Relaxed structures: Na2SiTeO6

One point defect at a time was put into Na2SiTeO6: Te vacancy; Si-on-Te antisite. The perfect cell has 40 atoms. Its lattice was held, and the atoms relaxed.

A neutral Te vacancy in Na2SiTeO6 (R3), 40-atom cell, spin-polarized, relaxed in HSE06:
{"group": "R3", "cell": {"a": 9.943, "c": 15.979}, "sites": [["Na", "3a", 0, 0, 0.0155], ["Na", "3a", 0, 0, 0.7169], ["Na", "9b", 0.0004, 0.5074, 0.7215], ["Na", "9b", 0.0022, 0.4942, 0.0003], ["O", "9b", 0.0005, 0.7008, 0.7933], ["O", "9b", 0.0059, 0.1963, 0.7943], ["O", "9b", 0.0091, 0.3097, 0.926], ["O", "9b", 0.0093, 0.814, 0.9268], ["O", "9b", 0.0179, 0.8636, 0.5918], ["O", "9b", 0.0224, 0.1597, 0.4616], ["O", "9b", 0.1619, 0.7028, 0.9266], ["O", "9b", 0.1788, 0.4712, 0.7897], ["Si", "3a", 0, 0, 0.5232], ["Si", "9b", 0.0052, 0.5033, 0.5232], ["Te", "9b", 0.0022, 0.5002, 0.197]]}

A neutral Te vacancy in Na2SiTeO6 (R3), 40-atom cell, spin-polarized, relaxed in PBEsol:
{"group": "R3", "cell": {"a": 10.004, "c": 15.965}, "sites": [["Na", "3a", 0, 0, 0.0222], ["Na", "3a", 0, 0, 0.7166], ["Na", "9b", 0.004, 0.5069, 0.7222], ["Na", "9b", 0.0078, 0.4987, 0.9995], ["O", "9b", 0.0028, 0.7019, 0.7922], ["O", "9b", 0.0057, 0.1962, 0.7931], ["O", "9b", 0.0104, 0.3116, 0.9265], ["O", "9b", 0.0107, 0.8174, 0.9275], ["O", "9b", 0.0157, 0.863, 0.5925], ["O", "9b", 0.023, 0.1593, 0.4605], ["O", "9b", 0.1632, 0.7051, 0.9263], ["O", "9b", 0.1828, 0.475, 0.7901], ["Si", "3a", 0, 0, 0.5227], ["Si", "9b", 0.0005, 0.4996, 0.5221], ["Te", "9b", 0.002, 0.5008, 0.1974]]}

A neutral Te vacancy in Na2SiTeO6 (R3), 40-atom cell, spin-polarized, relaxed in r2SCAN:
{"group": "R3", "cell": {"a": 9.963, "c": 15.876}, "sites": [["Na", "3a", 0, 0, 0.0184], ["Na", "3a", 0, 0, 0.7159], ["Na", "9b", 0.0013, 0.5073, 0.7207], ["Na", "9b", 0.0039, 0.4956, 0.0012], ["O", "9b", 0.0006, 0.701, 0.7924], ["O", "9b", 0.0066, 0.1969, 0.7933], ["O", "9b", 0.0095, 0.3103, 0.9269], ["O", "9b", 0.0101, 0.8151, 0.9277], ["O", "9b", 0.0164, 0.863, 0.5925], ["O", "9b", 0.0218, 0.1592, 0.4608], ["O", "9b", 0.1616, 0.7028, 0.9268], ["O", "9b", 0.1781, 0.4711, 0.7891], ["Si", "3a", 0, 0, 0.5228], ["Si", "9b", 0.003, 0.5021, 0.5227], ["Te", "9b", 0.0026, 0.5004, 0.1974]]}

A neutral Si-on-Te antisite in Na2SiTeO6 (R3), 40-atom cell, spin-polarized, relaxed in HSE06:
40
Lattice="0 5.7406 5.3265 -4.9715 2.8703 -5.3265 -4.9715 -2.8703 5.3265" pbc="T T T"
O -3.963 1.72 -3.147
O -6.46 2.583 -3.129
Si -7.493 1.414 -2.265
Si -2.471 1.423 -2.292
Si -4.979 5.649 -2.272
Si -4.996 3.047 -2.177
O -5.98 1.755 -1.366
O -3.503 2.599 -1.377
O -5.501 4.35 -1.203
Na -5.014 0.089 -0.075
Na -2.534 4.234 -0.015
Na -7.39 4.278 -0.037
Na -9.922 0.042 0.054
Na -4.999 5.734 0.845
Na -7.562 1.446 0.938
Na -2.443 1.378 0.902
O -6.512 -0.273 2.03
O -6.439 3.085 2.046
O -9.468 1.414 2.065
O -4.402 1.495 2.052
O -1.495 3.075 2.068
O -4.039 4.06 2.067
O -6.944 5.784 2.054
Si -4.967 2.89 3.042
Te -4.98 0.018 3.15
Te -7.471 4.286 3.152
Te -2.469 4.299 3.177
O -5.57 1.547 4.126
O -3.53 3.035 4.149
O -5.837 4.058 4.127
O -6.057 -1.217 4.161
O -3.394 -0.289 4.169
O -8.477 3.024 4.163
O -0.862 4.029 4.164
O -7.994 5.842 4.176
O -3.035 5.839 4.172
Na -4.961 2.858 6.159
O -4.06 1.133 7.398
O -6.903 2.923 7.391
O -3.957 4.528 7.388

A neutral Si-on-Te antisite in Na2SiTeO6 (R3), 40-atom cell, spin-polarized, relaxed in PBEsol:
40
Lattice="0 5.7758 5.3217 -5.002 2.8879 -5.3217 -5.002 -2.8879 5.3217" pbc="T T T"
O -6.488 2.595 -3.155
O -3.996 1.732 -3.141
Si -7.53 1.431 -2.268
Si -2.492 1.437 -2.291
Si -5.01 5.675 -2.273
Si -5.026 3.05 -2.182
O -6.008 1.751 -1.367
O -3.526 2.62 -1.356
O -5.534 4.366 -1.199
Na -5.048 0.091 -0.076
Na -7.429 4.313 -0.034
Na -2.547 4.26 -0.011
Na -9.988 0.039 0.052
Na -2.465 1.383 0.908
Na -7.605 1.459 0.94
Na -5.022 5.78 0.863
O -6.562 -0.278 2.016
O -9.527 1.417 2.048
O -4.437 1.513 2.032
O -6.473 3.106 2.027
O -4.068 4.08 2.048
O -6.991 5.827 2.034
O -1.498 3.088 2.05
Si -5 2.909 3.036
Te -5.009 0.019 3.151
Te -7.521 4.315 3.154
Te -2.484 4.325 3.178
O -5.606 1.569 4.137
O -5.864 4.079 4.138
O -6.104 -1.23 4.173
O -3.394 -0.287 4.174
O -8.541 3.03 4.173
O -3.562 3.046 4.16
O -0.856 4.043 4.174
O -8.045 5.893 4.188
O -3.055 5.889 4.185
Na -4.99 2.878 6.164
O -4.092 1.132 7.375
O -6.951 2.95 7.368
O -3.971 4.559 7.363

A neutral Si-on-Te antisite in Na2SiTeO6 (R3), 40-atom cell, spin-polarized, relaxed in r2SCAN:
40
Lattice="0 5.7522 5.292 -4.9816 2.8761 -5.292 -4.9816 -2.8761 5.292" pbc="T T T"
Na -4.962 2.914 -5.214
O -3.973 1.714 -3.141
O -6.47 2.594 -3.122
Si -7.504 1.421 -2.256
Si -2.481 1.428 -2.286
Si -4.988 5.656 -2.262
Si -5.008 3.051 -2.157
O -5.987 1.75 -1.35
O -3.512 2.609 -1.36
O -5.516 4.358 -1.186
Na -5.029 0.092 -0.051
Na -2.54 4.235 0.004
Na -7.405 4.293 -0.011
Na -5.003 5.75 0.832
Na -2.451 1.377 0.879
Na -7.575 1.454 0.909
O -6.532 -0.271 2.004
O -9.483 1.413 2.043
O -4.412 1.502 2.024
O -6.45 3.09 2.019
O -1.495 3.073 2.043
O -4.049 4.066 2.039
O -6.955 5.801 2.028
Si -4.977 2.896 3.016
Te -4.99 0.018 3.134
Te -7.487 4.296 3.138
Te -2.473 4.307 3.161
O -6.075 -1.227 4.144
O -5.588 1.557 4.11
O -8.496 3.02 4.149
O -3.539 3.031 4.132
O -0.855 4.039 4.149
O -5.839 4.069 4.111
O -3.39 -0.283 4.151
O -8.015 5.863 4.162
O -3.05 5.857 4.155
Na -4.972 2.866 6.109
O -4.071 1.134 7.337
O -6.916 2.931 7.329
O -3.96 4.536 7.326
